Relaxed structures: amorphous Si88B12 oxynitride with 55% N

A learned potential made each cell by melting and quenching, and DFT then relaxed it at 0 K.

A cell of the glass, with its volume free (B5N33O28Si35), relaxed in r2SCAN+rVV10:
101
Lattice="10.6428 0 0 0 10.6428 0 0 0 10.6428" pbc="T T T"
Si 5.928 4.76 0.078
Si 0.446 0.627 0.278
N 9.703 3.487 0.327
O 9.82 10.319 0.33
Si 7.175 2.643 0.368
B 4.233 7.955 0.405
N 2.059 0.224 0.541
N 0.405 6.073 0.541
Si 5.984 0.035 0.658
Si 3.188 3.351 0.697
N 4.289 4.732 0.748
O 1.756 4.012 0.967
Si 10.106 7.448 1.04
N 7.004 4.163 1.295
N 6.635 1.418 1.414
N 4.636 7.397 1.615
O 0.474 1.669 1.675
Si 1.175 5.242 1.831
O 5.669 9.671 1.844
O 8.97 6.675 1.941
N 0.457 8.451 1.854
O 3.2 2.196 1.961
Si 10.025 3.012 2.003
Si 2.092 0.983 2.118
Si 4.045 5.849 2.06
O 2.482 5.909 2.536
Si 5.672 8.32 2.683
Si 7.268 1.653 2.942
N 0.08 4.35 2.868
Si 6.575 4.472 2.906
N 8.95 2.17 3.098
Si 0.385 9.298 3.229
N 5.151 5.455 3.286
N 1.635 0.003 3.418
N 7.175 7.825 3.438
N 6.293 2.93 3.546
Si 8.473 6.672 3.459
O 9.439 9.643 3.646
O 7.777 5.21 3.708
O 7.15 0.31 3.824
O 5.019 8.63 4.181
Si 10.403 4.794 4.541
B 9.273 2.211 4.599
N 9.839 6.515 4.628
Si 8.372 10.302 4.67
N 1.009 8.834 4.791
B 1.79 10.079 4.797
Si 4.829 5.741 4.953
Si 6.415 8.177 4.96
Si 5.739 2.84 5.087
N 9.459 3.503 5.224
O 1.214 4.714 5.289
O 3.363 6.294 5.399
N 9.182 0.976 5.464
O 5.024 1.387 5.538
N 4.848 4.189 5.615
N 6.057 6.719 5.745
Si 0.124 7.656 5.686
O 2.409 0.076 5.839
N 7.473 9.254 5.794
N 7.007 2.587 6.234
Si 2.142 5.624 6.276
Si 8.414 3.459 6.624
O 1.123 6.822 6.676
O 9.754 8.391 6.735
Si 5.79 1.615 6.978
O 7.964 4.991 6.965
Si 1.892 0.682 7.249
Si 9.561 0.882 7.186
Si 6.774 6.107 7.161
O 0.357 0.177 7.35
Si 4.482 4.274 7.293
Si 8.271 8.783 7.257
O 1.802 2.3 7.358
N 2.847 4.715 7.585
N 9.329 2.507 7.781
N 4.737 2.712 7.836
O 5.524 5.375 7.939
N 7.532 7.413 8.038
N 8.563 10.296 8.259
O 2.803 0.188 8.504
N 6.254 1.098 8.485
Si 2.076 3.43 8.501
B 5.642 2.405 8.88
O 0.697 4.186 9.036
B 7.41 0.538 9.172
O 9.078 5.507 9.388
Si 9.528 2.438 9.513
O 0.252 1.524 9.61
Si 8.042 6.762 9.574
N 2.932 2.586 9.835
N 6.077 3.294 9.871
Si 3.151 0.82 9.96
N 8.155 1.66 9.987
O 3.895 8.388 9.964
Si 8.686 9.584 10.079
Si 10.373 4.898 10.169
O 6.639 6.166 10.233
N 7.083 10.047 10.185
N 9.02 7.951 10.341
O 4.612 0.525 10.572

A cell of the glass, with its volume free (B5N33O26Si34), relaxed in r2SCAN+rVV10:
98
Lattice="10.4204 0 0 0 10.4204 0 0 0 10.4204" pbc="T T T"
O 6.809 5.214 0.05
Si 3.995 1.109 0.273
O 2.754 3.766 0.285
O 9.742 8.324 0.437
O 5.038 2.352 0.543
N 3.417 6.283 0.498
N 0.284 3.059 0.578
N 5.193 8.567 0.814
Si 0.388 4.789 0.918
O 6.666 0.388 0.997
N 7.772 2.816 1.029
O 7.506 7.284 1.099
Si 7.664 4.517 1.233
Si 6.369 1.925 1.406
Si 3.164 4.901 1.378
N 9.273 5.077 1.512
N 3.725 0.345 1.74
Si 8.72 8.105 1.753
O 4.565 4.539 2.068
N 1.597 5.128 2.147
Si 4.517 9.31 2.156
O 8.32 9.461 2.526
N 7.2 5.126 2.847
O 9.343 7.222 2.942
Si 2.565 0.043 2.964
N 1.093 0.754 2.964
O 5.92 2.028 2.993
N 3.094 8.743 2.955
Si 8.888 5.654 3.07
Si 5.52 5.238 3.184
N 5.628 9.74 3.336
O 4.811 6.689 3.476
Si 7.226 9.481 3.742
Si 0.562 1.97 3.909
Si 1.299 5.076 3.851
Si 5.601 0.86 4.099
Si 3.535 7.512 4.073
N 1.645 3.334 4.153
N 10.002 5.181 4.331
O 9.451 2.036 4.402
O 5.087 4.263 4.379
O 7.258 8.006 4.433
N 3.693 0.906 4.536
N 2.148 6.518 4.589
N 7.253 0.448 4.739
Si 2.681 2.31 5.1
O 4.084 8.349 5.397
N 1.761 9.414 5.35
Si 8.65 1.058 5.489
O 1.303 1.392 5.597
B 0.825 0.003 5.663
B 7.566 7.631 5.677
Si 1.437 7.723 5.677
Si 9.56 5.904 5.841
Si 4.955 3.939 5.903
N 7.821 6.205 5.92
N 10.196 7.491 5.917
Si 3.522 9.848 5.873
N 9.833 10.276 6.004
O 6.052 2.759 6.18
N 3.362 3.414 6.212
O 4.97 0.206 6.554
B 6.969 5.34 6.63
N 5.477 5.384 6.705
O 7.868 8.53 6.666
O 8.219 1.969 6.77
B 7.276 2.946 6.815
Si 9.481 8.775 6.834
O 10.039 5.038 7.146
O 2.082 7.586 7.174
N 7.539 4.246 7.348
N 2.982 9.885 7.574
Si 3.027 3.449 7.902
Si 4.281 0.524 8.017
B 2.657 8.562 8.006
Si 4.798 5.866 8.128
O 3.999 2.164 8.279
Si 8.875 4.739 8.291
N 3.305 5.135 8.404
O 1.575 3.084 8.513
N 9.986 8.686 8.485
N 8.607 6.301 9.062
N 5.554 6.951 9.134
O 9.055 3.468 9.208
N 2.962 7.907 9.241
N 4.902 0.143 9.523
Si 2.398 6.27 9.518
Si 9.99 7.229 9.478
N 7.448 8.909 9.588
Si 9.003 9.651 9.614
N 9.297 0.782 9.947
N 0.749 6.002 9.929
Si 7.171 6.842 9.931
Si 1.663 2.681 10.121
O 2.447 1.289 10.194
Si 4.313 7.552 10.255
Si 6.172 9.724 10.309
Si 9.162 2.349 10.418

A cell of the glass, with its volume free (B4N32O26Si34), relaxed in r2SCAN+rVV10:
96
Lattice="10.2998 0 0 0 10.2998 0 0 0 10.2998" pbc="T T T"
N 6.63 1.677 0.097
N 7.67 9.295 0.059
Si 8.031 0.678 0.263
O 0.885 0.788 0.358
Si 8.71 7.906 0.356
O 5.1 8.882 0.547
Si 4.304 4.627 0.602
O 5.689 5.481 0.58
O 2.037 2.983 0.675
Si 3.611 8.275 0.719
Si 7.326 5.295 0.829
O 10.061 8.694 0.838
Si 3.327 1.917 0.869
N 4.678 3.07 1.084
N 8.137 6.651 1.236
Si 6.281 2.65 1.496
Si 0.125 10.143 1.46
O 3.114 5.231 1.565
N 8.935 0.781 1.785
N 7.396 3.943 1.953
N 3.451 0.82 2.076
O 3.346 7.732 2.222
O 6.211 1.544 2.68
Si 2.796 6.264 2.746
O 0.995 9.746 2.762
Si 4.75 0.857 3.077
N 1.216 6.651 3.315
Si 8.283 4.139 3.433
O 5.257 9.637 3.422
Si 8.739 1.16 3.488
N 10.057 4.385 3.577
B 0.276 5.716 3.938
O 6.984 7.697 3.912
N 0.06 1.458 4.086
N 3.477 5.46 4.115
Si 1.064 0.095 4.246
N 8.122 2.635 4.235
Si 6.551 9.218 4.231
N 2.361 3.083 4.345
N 8.034 10.128 4.316
O 4.42 1.745 4.444
Si 0.617 3.066 4.412
O 7.578 5.246 4.419
B 3.056 1.823 4.529
O 2.448 0.637 4.847
B 3.237 4.177 4.763
Si 1.123 7.511 4.863
Si 6.969 6.582 5.07
O 0.02 6.31 5.206
N 0.698 9.108 5.335
O 2.657 7.391 5.638
Si 3.831 6.06 5.688
Si 7.59 2.661 5.832
O 6.157 3.315 5.785
N 5.416 6.7 5.804
N 6.277 9.462 5.944
O 0.363 3.288 6.027
Si 7.896 10.106 6.037
N 3.798 4.34 6.153
O 7.879 6.94 6.403
O 7.835 1.284 6.592
Si 5.196 3.802 6.997
Si 0.418 9.224 7.098
N 8.942 9.26 7.089
O 8.332 3.423 7.214
B 2.744 7.847 7.194
Si 5.257 9.365 7.287
Si 10.083 3.704 7.431
Si 5.477 6.578 7.524
N 3.539 9.155 7.522
N 3.667 6.615 7.569
N 1.211 7.743 7.637
Si 8.099 7.907 7.707
N 6.199 5.071 7.785
N 9.559 5.271 7.757
O 5.299 2.591 8.036
N 1.144 0.157 8.119
Si 7.893 4.796 8.175
N 6.296 7.933 8.26
Si 0.19 6.529 8.462
N 5.817 0.016 8.553
N 0.656 2.937 8.723
Si 2.757 10.12 8.854
Si 2.999 5.988 9.033
N 9.069 7.382 8.996
Si 0.335 1.267 9.187
Si 5.318 1.497 9.212
O 9.032 1.112 9.322
N 1.351 5.611 9.326
N 3.502 4.411 9.361
N 3.62 1.192 9.554
Si 1.813 3.896 9.638
O 7.888 4.542 9.747
Si 6.174 9.067 9.677
O 3.717 6.971 10.061
O 2.533 9.134 10.164

A cell of the glass, with its volume free (B5N33O28Si35), relaxed in r2SCAN+rVV10:
101
Lattice="10.5115 0 0 0 10.5115 0 0 0 10.5115" pbc="T T T"
O 7.857 1.804 0.181
Si 3.6 5.627 0.349
Si 5.62 8.855 0.322
Si 0.138 9.311 0.329
O 6.366 10.311 0.288
N 2.859 7.243 0.449
N 0.342 7.585 0.446
N 8.966 9.825 0.542
Si 2.348 1.178 0.603
N 0.952 2.294 0.579
O 8.722 5.917 0.56
O 6.852 7.942 0.822
Si 6.774 2.756 0.913
N 1.779 10 1.031
O 0.297 4.848 1.283
Si 10.124 6.355 1.422
N 3.576 1.988 1.595
N 4.187 4.593 1.623
Si 2.841 8.64 1.574
Si 7.906 8.908 1.608
N 4.522 9.044 1.584
O 7.568 3.944 1.71
Si 0.698 3.429 1.92
B 3.354 3.419 1.938
O 6.005 1.992 2.095
O 8.882 7.772 2.189
B 4.755 1.493 2.272
N 2.199 3.644 2.759
B 4.667 5.192 2.836
Si 5.346 9.514 3.035
N 7.088 9.593 2.976
O 0.01 6.518 3.101
O 2.514 8.301 3.149
Si 7.356 4.531 3.219
O 3.895 6.155 3.335
N 4.673 0.535 3.361
N 0.007 2.755 3.406
O 5.789 4.783 3.479
Si 9.175 7.245 3.714
Si 1.608 2.773 4.078
N 8.168 5.893 4.062
Si 3.551 7.48 4.122
O 2.203 1.26 4.197
N 5.022 8.371 4.277
O 8.604 0.901 4.366
N 8.069 3.567 4.436
Si 9.286 2.374 4.532
Si 7.866 9.976 4.491
N 9.154 8.742 4.62
Si 3.722 0.953 4.676
B 8.405 4.848 5.058
O 4.236 2.316 5.459
O 2.947 6.972 5.528
O 1.826 3.358 5.596
N 3.73 10.133 5.696
Si 5.176 9.162 5.776
N 6.65 10.115 5.859
N 10.023 2.358 6.123
Si 9.968 8.861 6.147
N 1.211 8.756 6.407
O 6.054 3.814 6.469
N 8.658 4.887 6.467
O 0.725 6.007 6.607
Si 1.859 7.166 6.698
Si 1.087 2.504 6.777
Si 2.446 10.018 6.771
Si 4.84 2.798 6.896
O 9.263 7.574 6.859
O 4.97 8.089 6.98
N 9.579 10.247 6.98
N 1.539 0.856 7.123
Si 9.19 1.377 7.245
N 7.655 2.056 7.242
Si 7.49 3.825 7.229
Si 9.694 6.06 7.157
Si 6.622 0.65 7.348
N 5.06 1.256 7.764
N 4.215 3.793 8.152
Si 0.363 10.475 8.15
N 1.266 3.248 8.332
N 2.59 7.252 8.282
Si 4.029 8.305 8.299
N 3.374 9.861 8.284
B 3.886 0.724 8.584
O 7.397 10.413 8.598
O 9.684 5.906 8.741
N 9.96 1.269 8.845
N 7.21 4.648 8.756
Si 2.838 3.29 9.059
Si 5.543 4.397 9.223
N 0.728 9.22 9.22
N 3.119 1.556 9.528
O 5.094 8.268 9.478
Si 0.157 2.655 9.575
Si 8.672 5.067 9.697
Si 1.627 7.689 9.724
O 9.438 3.649 9.819
O 4.925 5.736 9.891
Si 7.815 0.287 10.139
O 2.628 4.495 10.159
O 5.705 3.207 10.318

A cell of the glass, with its volume free (B5N33O26Si34), relaxed in r2SCAN+rVV10:
98
Lattice="10.4424 0 0 0 10.4424 0 0 0 10.4424" pbc="T T T"
N 6.584 3.889 0.224
N 7.505 7.828 0.191
N 2.063 3.161 0.331
Si 2.283 6.823 0.467
N 1.113 9.974 0.632
Si 7.252 9.534 0.674
Si 4.232 9.232 0.983
B 2.14 10.416 1.222
O 3.265 7.902 1.266
O 5.788 9.438 1.435
Si 7.387 4.399 1.495
O 1.98 5.624 1.472
N 8.63 10.301 1.451
N 8.792 5.523 1.586
Si 7.783 6.921 1.563
N 3.381 0.097 1.795
Si 2.33 4.076 1.752
O 6.485 5.911 2.114
O 3.897 4.012 2.195
O 7.837 3.324 2.594
B 9.629 5.696 2.715
O 8.008 7.948 2.816
O 10.278 6.917 2.901
Si 8.769 0.406 3.039
N 1.4 3.651 3.136
O 9.615 1.806 3.399
O 5.348 7.456 3.418
Si 3.169 0.381 3.483
O 7.223 0.688 3.547
B 6.225 6.399 3.507
O 5.765 3.046 3.725
Si 4.234 3.444 3.682
Si 9.355 8.039 3.758
N 1.505 0.521 3.931
N 3.388 2.007 3.944
Si 8.776 3.143 3.883
N 9.558 4.761 3.99
N 9.588 9.692 4.045
Si 1.699 2.229 4.119
O 3.93 9.594 4.179
Si 6.562 1.853 4.467
Si 0.785 4.49 4.546
N 6.888 5.903 4.588
Si 4.698 8.238 4.671
O 3.796 4.554 4.801
Si 0.483 10.143 5.038
Si 8.389 5.858 5.163
N 7.877 2.627 5.27
N 1.415 5.865 5.289
O 3.659 7.185 5.274
N 9.366 7.263 5.275
O 5.455 1.216 5.415
N 1.005 3.041 5.489
Si 3.1 5.741 5.659
N 1.176 8.752 5.815
N 5.671 8.931 5.873
Si 0.483 7.17 6.048
Si 4.991 0.011 6.348
O 8.746 5.134 6.502
N 0.659 0.624 6.598
Si 0.582 2.317 6.993
Si 8.031 2.333 7.009
N 3.412 0.025 7.087
Si 1.809 9.819 7.072
O 8.074 0.702 7.194
O 3.282 5.5 7.237
B 5.794 8.27 7.18
N 9.552 2.997 7.549
O 0.442 6.717 7.617
O 4.596 7.794 7.671
N 5.685 0.328 7.866
N 7.127 3.533 7.972
Si 8.593 4.478 7.957
N 7.025 8.374 7.973
Si 7.214 10.151 8.206
O 1.613 2.662 8.397
N 1.892 8.912 8.499
B 3.584 5.419 8.57
Si 4.229 0.224 8.67
Si 3.446 8.083 8.773
O 6.166 5.927 8.859
N 4.215 4.142 9.004
N 8.728 5.951 8.951
Si 10.424 6.224 9.125
Si 7.361 7.044 9.068
Si 6.023 4.268 9.176
O 9.816 9.746 9.301
Si 3.111 2.938 9.435
O 3.802 1.508 9.523
O 0.4 4.671 9.454
N 3.191 6.515 9.46
N 4.171 9.325 9.735
N 7.506 0.127 9.795
Si 0.73 8.995 9.781
Si 0.56 3.073 9.871
Si 9.156 0.53 10.327
N 9.85 2.024 10.285
N 0.692 7.319 10.28

A cell of the glass, with its volume free (B4N32O26Si34), relaxed in r2SCAN+rVV10:
96
Lattice="10.8076 0 0 0 10.8076 0 0 0 10.8076" pbc="T T T"
O 3.129 10.552 0.077
N 8.601 3.751 0.273
N 1.502 5.88 0.325
N 4.631 5.081 0.426
O 1.731 1.813 0.558
Si 2.107 9.441 0.67
Si 6.901 7.836 0.939
N 9.838 1.215 0.958
O 8.444 8.222 1.317
Si 9.677 2.79 1.38
O 6.851 6.184 1.352
Si 0.288 5.543 1.614
N 0.446 3.836 1.727
N 0.823 9.848 1.719
Si 8.04 4.533 1.82
N 9.338 5.721 1.782
N 2.789 8.381 1.84
N 5.839 8.784 1.839
Si 5.461 5.373 1.876
Si 1.536 2.566 2.003
Si 10.572 0.345 2.135
Si 9.373 7.279 2.381
Si 4.353 8.089 2.365
N 5.369 0.764 2.512
N 0.323 7.171 2.498
N 3.087 2.928 2.598
N 6.403 4.246 2.696
O 4.61 6.521 2.655
N 8.837 3.305 2.77
Si 1.303 8.542 2.785
Si 5.869 10.1 2.971
N 0.677 1.5 3.106
Si 4.192 1.632 3.23
O 9.625 10.403 3.269
N 4.389 9.107 3.751
N 8.772 7.728 3.898
O 3.066 0.656 3.992
O 7.133 9.933 4.029
Si 8.688 9.456 4.135
Si 3.155 3.593 4.208
Si 6.058 3.541 4.312
Si 8.703 3.271 4.429
O 3.471 5.17 4.428
N 4.603 2.73 4.525
N 1.568 9.162 4.489
Si 3.133 10.014 4.609
Si 0.61 2.01 4.702
O 7.27 2.575 4.774
O 1.805 3.091 4.974
O 8.465 4.828 5.05
B 4.687 8.645 5.101
N 9.91 2.522 5.354
N 6.028 4.907 5.403
N 5.251 7.389 5.39
Si 4.571 5.81 5.487
B 7.348 5.485 5.552
Si 9.113 7.464 5.603
N 9.568 9.225 5.665
Si 0.419 9.694 5.707
O 0.935 0.648 5.761
N 4.177 9.686 5.937
N 7.579 6.816 6.154
B 6.357 7.59 6.325
O 10.283 6.636 6.36
O 3.568 5.832 6.774
Si 10.004 2.909 7.081
N 0.363 4.067 7.2
O 0.884 9.763 7.317
Si 0.114 5.62 7.5
N 6.149 8.451 7.47
Si 0.877 0.581 7.573
Si 4.597 9.342 7.569
O 10.344 1.406 7.722
O 3.415 8.254 7.873
Si 2.955 6.723 7.966
O 8.744 3.274 8.131
N 1.273 6.589 8.316
N 4.566 10.672 8.528
O 6.208 5.88 8.648
Si 6.788 7.467 8.717
N 1.92 1.161 8.812
O 9.644 5.513 8.934
O 8.39 7.567 8.881
Si 3.273 0.224 9.363
N 3.586 6.198 9.417
B 9.387 6.843 9.403
Si 9.326 3.847 9.552
O -0.001 3.162 9.782
Si 1.463 2.504 9.926
O 2.607 3.661 9.858
Si 5.186 6.139 9.942
Si 1.089 7.102 9.971
O 10.299 7.402 10.201
O 1.73 8.582 10.151
N 6.069 7.664 10.257
Si 2.968 5.088 10.556
